Relaxed structures from a DFT study of a stack of pseudomorphic In0.5Ga0.5P on GaAs(001)

They can include metastable forms and reference structures, such as a clean host or a free molecule. Learned potentials proposed many of the starting structures, and made any amorphous part.

A periodic cell (As48Ga76In20P48), relaxed in r2SCAN:
192
Lattice="11.3359 0 0 0 11.3359 0 0 0 33.8213" pbc="T T T"
Ga 2.834 2.834 0.625
Ga 8.502 2.834 0.625
Ga 2.834 8.502 0.625
Ga 8.502 8.502 0.625
Ga 0 0 0.658
Ga 5.668 0 0.658
Ga 0 5.668 0.658
Ga 5.668 5.668 0.658
As 1.406 1.439 2.059
As 7.074 1.439 2.059
As 4.262 4.23 2.059
As 9.93 4.23 2.059
As 1.405 7.107 2.059
As 7.074 7.107 2.059
As 4.262 9.898 2.059
As 9.93 9.898 2.059
Ga 2.834 0 3.453
Ga 8.502 0 3.453
Ga 0 2.834 3.494
Ga 5.668 2.834 3.494
Ga 2.834 5.668 3.453
Ga 8.502 5.668 3.453
Ga 0 8.502 3.494
Ga 5.668 8.502 3.494
As 4.246 1.41 4.89
As 9.914 1.41 4.89
As 1.422 4.259 4.89
As 7.09 4.259 4.89
As 4.246 7.077 4.89
As 9.914 7.077 4.89
As 1.422 9.927 4.89
As 7.09 9.927 4.89
Ga 0 0.001 6.309
Ga 5.668 0 6.309
Ga 2.834 2.835 6.306
Ga 8.502 2.834 6.306
Ga 0 5.668 6.309
Ga 5.668 5.668 6.309
Ga 2.834 8.502 6.306
Ga 8.502 8.502 6.306
As 1.416 1.419 7.724
As 7.084 1.419 7.724
As 4.251 4.25 7.724
As 9.919 4.25 7.724
As 1.416 7.087 7.724
As 7.084 7.087 7.724
As 4.251 9.918 7.724
As 9.919 9.918 7.724
Ga 2.834 0.001 9.141
Ga 8.502 0.001 9.141
Ga 0 2.835 9.14
Ga 5.668 2.835 9.141
Ga 2.834 5.669 9.141
Ga 8.502 5.669 9.141
Ga 0 8.502 9.141
Ga 5.668 8.503 9.14
As 4.252 1.419 10.557
As 9.919 1.42 10.557
As 1.416 4.25 10.557
As 7.084 4.25 10.557
As 4.252 7.088 10.557
As 9.919 7.087 10.557
As 1.416 9.918 10.557
As 7.084 9.918 10.557
Ga 0 0.001 11.972
Ga 5.668 0.001 11.972
Ga 2.834 2.835 11.976
Ga 8.502 2.835 11.976
Ga 0 5.669 11.972
Ga 5.668 5.669 11.972
Ga 2.834 8.503 11.976
Ga 8.502 8.503 11.976
As 1.422 1.409 13.39
As 7.09 1.409 13.39
As 4.246 4.26 13.391
As 9.914 4.26 13.391
As 1.422 7.077 13.39
As 7.089 7.077 13.39
As 4.246 9.928 13.39
As 9.914 9.928 13.39
Ga 2.833 0.001 14.83
Ga 8.502 0.001 14.83
Ga 0 2.835 14.786
Ga 5.668 2.835 14.786
Ga 2.833 5.669 14.83
Ga 8.501 5.669 14.83
Ga -0.001 8.503 14.786
Ga 5.667 8.502 14.786
As 4.263 1.44 16.222
As 9.931 1.44 16.222
As 1.404 4.229 16.222
As 7.072 4.229 16.221
As 4.262 7.108 16.222
As 9.931 7.108 16.222
As 1.404 9.897 16.221
As 7.072 9.897 16.221
Ga -0.001 0.001 17.623
Ga 5.667 0.001 17.623
Ga -0.001 5.669 17.623
Ga 5.667 5.668 17.623
Ga 2.833 2.835 17.656
Ga 8.501 2.835 17.656
Ga 2.833 8.502 17.656
Ga 8.501 8.502 17.656
P 1.472 1.333 18.949
P 7.14 1.333 18.949
P 4.195 4.336 18.949
P 9.863 4.336 18.949
P 1.472 7.001 18.949
P 7.14 7.001 18.949
P 4.195 10.004 18.949
P 9.863 10.004 18.949
Ga 2.833 0 20.386
Ga 8.502 0.001 20.386
In 0 2.834 20.366
In 5.668 2.834 20.365
Ga 2.834 5.669 20.386
Ga 8.502 5.668 20.386
In -0.001 8.502 20.365
In 5.668 8.502 20.365
P 4.12 1.431 21.791
P 9.788 1.431 21.791
P 1.547 4.238 21.791
P 7.215 4.237 21.791
P 4.12 7.099 21.791
P 9.787 7.099 21.791
P 1.547 9.905 21.791
P 7.215 9.905 21.791
In 0 0 23.2
In 5.668 0 23.199
Ga 2.833 2.835 23.223
Ga 8.501 2.834 23.223
In 5.668 5.668 23.2
In 11.335 5.668 23.2
Ga 2.833 8.502 23.223
Ga 8.501 8.502 23.223
P 1.534 1.418 24.63
P 7.201 1.418 24.63
P 4.133 4.251 24.63
P 9.801 4.25 24.63
P 1.533 7.086 24.63
P 7.201 7.086 24.63
P 4.133 9.919 24.63
P 9.801 9.919 24.63
Ga 2.833 0 26.045
Ga 8.502 0.001 26.045
Ga 2.833 5.669 26.045
Ga 8.501 5.668 26.045
In 0 2.835 26.059
In 5.668 2.835 26.059
In 5.667 8.502 26.059
In 11.335 8.502 26.059
P 4.133 1.405 27.47
P 9.801 1.405 27.47
P 1.534 4.264 27.47
P 7.202 4.264 27.47
P 4.133 7.073 27.47
P 9.801 7.073 27.471
P 1.534 9.932 27.47
P 7.202 9.932 27.47
In 0 0.001 28.918
In 5.667 0.001 28.918
Ga 2.833 2.835 28.867
Ga 8.501 2.834 28.867
In -0.001 5.668 28.919
In 5.668 5.669 28.918
Ga 2.833 8.502 28.867
Ga 8.501 8.502 28.867
P 1.548 1.444 30.309
P 7.216 1.444 30.309
P 4.119 4.225 30.309
P 9.787 4.225 30.309
P 1.548 7.112 30.309
P 7.216 7.112 30.309
P 4.119 9.893 30.309
P 9.787 9.893 30.309
Ga 2.834 0 31.705
Ga 8.502 0 31.705
Ga 2.834 5.668 31.705
Ga 8.502 5.668 31.705
In 0 2.834 31.751
In 5.667 2.834 31.751
In -0.001 8.502 31.751
In 5.668 8.502 31.751
P 4.189 1.327 33.152
P 9.857 1.327 33.152
P 1.478 4.342 33.152
P 7.146 4.341 33.152
P 4.189 6.995 33.152
P 9.857 6.995 33.152
P 1.478 10.009 33.152
P 7.146 10.009 33.152

A periodic cell (As48Ga76In20P48), relaxed in HSE06:
192
Lattice="11.3359 0 0 0 11.3359 0 0 0 33.8213" pbc="T T T"
Ga 0 0 0.645
Ga 5.668 0 0.645
Ga 2.834 2.834 0.613
Ga 8.502 2.834 0.613
Ga 0 5.668 0.645
Ga 5.668 5.668 0.645
Ga 2.834 8.502 0.613
Ga 8.502 8.502 0.613
As 1.406 1.438 2.049
As 7.074 1.438 2.049
As 4.261 4.231 2.048
As 9.929 4.23 2.049
As 1.406 7.106 2.048
As 7.074 7.106 2.048
As 4.261 9.898 2.048
As 9.929 9.898 2.049
Ga 2.834 0 3.445
Ga 8.502 0 3.445
Ga 2.834 5.668 3.444
Ga 8.502 5.668 3.445
Ga 0 2.834 3.485
Ga 5.668 2.834 3.485
Ga 0 8.502 3.485
Ga 5.668 8.502 3.485
As 4.246 1.41 4.884
As 9.914 1.41 4.884
As 1.422 4.259 4.884
As 7.09 4.259 4.884
As 4.246 7.077 4.884
As 9.914 7.077 4.884
As 1.422 9.927 4.884
As 7.09 9.927 4.884
Ga 0 0.001 6.304
Ga 5.668 0 6.304
Ga 2.834 2.835 6.301
Ga 8.502 2.834 6.301
Ga 0 5.668 6.304
Ga 5.668 5.668 6.304
Ga 2.834 8.502 6.301
Ga 8.502 8.502 6.301
As 1.416 1.419 7.722
As 7.084 1.419 7.722
As 4.251 4.25 7.722
As 9.919 4.25 7.722
As 1.416 7.087 7.722
As 7.084 7.087 7.722
As 4.251 9.918 7.722
As 9.919 9.918 7.722
Ga 2.834 0.001 9.141
Ga 8.502 0.001 9.141
Ga 0 2.835 9.14
Ga 5.668 2.835 9.14
Ga 2.834 5.669 9.141
Ga 8.502 5.669 9.141
Ga 0 8.502 9.14
Ga 5.668 8.503 9.14
As 4.251 1.419 10.56
As 9.919 1.419 10.56
As 1.416 4.25 10.56
As 7.084 4.25 10.56
As 4.252 7.087 10.56
As 9.919 7.087 10.56
As 1.416 9.918 10.56
As 7.084 9.918 10.56
Ga 0 0.001 11.977
Ga 5.668 0.001 11.977
Ga 2.834 2.835 11.98
Ga 8.502 2.835 11.98
Ga 0 5.669 11.977
Ga 5.668 5.669 11.977
Ga 2.834 8.503 11.98
Ga 8.502 8.503 11.98
As 1.422 1.41 13.397
As 7.09 1.41 13.397
As 4.246 4.26 13.397
As 9.914 4.26 13.397
As 1.422 7.077 13.397
As 7.089 7.077 13.397
As 4.246 9.928 13.397
As 9.914 9.928 13.397
Ga 2.833 0.001 14.838
Ga 8.502 0.001 14.838
Ga 0 2.835 14.795
Ga 5.668 2.835 14.795
Ga 2.833 5.669 14.838
Ga 8.501 5.669 14.838
Ga -0.001 8.503 14.795
Ga 5.667 8.502 14.795
As 4.262 1.44 16.233
As 9.93 1.439 16.233
As 1.405 4.23 16.233
As 7.073 4.23 16.233
As 4.262 7.107 16.233
As 9.93 7.107 16.233
As 1.405 9.898 16.233
As 7.073 9.898 16.232
Ga -0.001 0.001 17.635
Ga 5.667 0.001 17.635
Ga -0.001 5.669 17.636
Ga 5.667 5.668 17.635
Ga 2.833 2.835 17.668
Ga 8.501 2.835 17.668
Ga 2.833 8.502 17.668
Ga 8.501 8.502 17.668
P 1.471 1.336 18.963
P 7.139 1.336 18.963
P 4.196 4.333 18.963
P 9.864 4.333 18.963
P 1.47 7.004 18.963
P 7.138 7.004 18.963
P 4.196 10.001 18.963
P 9.864 10.001 18.963
Ga 2.833 0 20.397
Ga 8.502 0.001 20.397
In 0 2.834 20.376
In 5.668 2.834 20.376
Ga 2.834 5.669 20.397
Ga 8.502 5.668 20.397
In -0.001 8.502 20.376
In 5.668 8.502 20.376
P 4.125 1.431 21.8
P 9.793 1.431 21.8
P 1.542 4.238 21.8
P 7.21 4.238 21.8
P 4.125 7.099 21.8
P 9.793 7.099 21.8
P 1.542 9.905 21.799
P 7.21 9.906 21.799
In 0 0 23.205
In 5.668 0 23.205
Ga 2.833 2.835 23.228
Ga 8.501 2.834 23.228
In 5.668 5.668 23.205
In 11.335 5.668 23.206
Ga 2.833 8.502 23.228
Ga 8.501 8.502 23.228
P 1.529 1.417 24.633
P 7.197 1.417 24.633
P 4.138 4.252 24.633
P 9.806 4.251 24.633
P 1.528 7.085 24.633
P 7.197 7.085 24.633
P 4.138 9.919 24.633
P 9.806 9.919 24.633
Ga 2.833 0 26.045
Ga 8.502 0.001 26.045
Ga 2.833 5.669 26.045
Ga 8.501 5.668 26.045
In 0 2.835 26.058
In 5.668 2.835 26.058
In 5.667 8.502 26.058
In 11.335 8.502 26.058
P 4.138 1.406 27.467
P 9.806 1.406 27.468
P 1.529 4.263 27.468
P 7.197 4.263 27.468
P 4.138 7.074 27.468
P 9.806 7.074 27.468
P 1.529 9.931 27.467
P 7.197 9.931 27.467
In 0 0.001 28.91
In 5.667 0.001 28.91
Ga 2.833 2.835 28.863
Ga 8.501 2.834 28.863
In -0.001 5.668 28.911
In 5.668 5.669 28.91
Ga 2.833 8.502 28.863
Ga 8.501 8.502 28.863
P 1.542 1.442 30.301
P 7.21 1.442 30.301
P 4.125 4.227 30.301
P 9.793 4.226 30.301
P 1.542 7.11 30.301
P 7.21 7.11 30.301
P 4.125 9.895 30.301
P 9.793 9.895 30.301
Ga 2.834 0 31.695
Ga 8.502 0 31.695
In 0 2.834 31.739
In 5.667 2.834 31.738
Ga 2.834 5.668 31.695
Ga 8.502 5.668 31.695
In -0.001 8.502 31.739
In 5.668 8.502 31.738
P 4.191 1.331 33.138
P 9.86 1.331 33.138
P 1.476 4.338 33.138
P 7.144 4.337 33.138
P 4.192 6.999 33.138
P 9.86 6.999 33.138
P 1.476 10.005 33.138
P 7.144 10.005 33.138
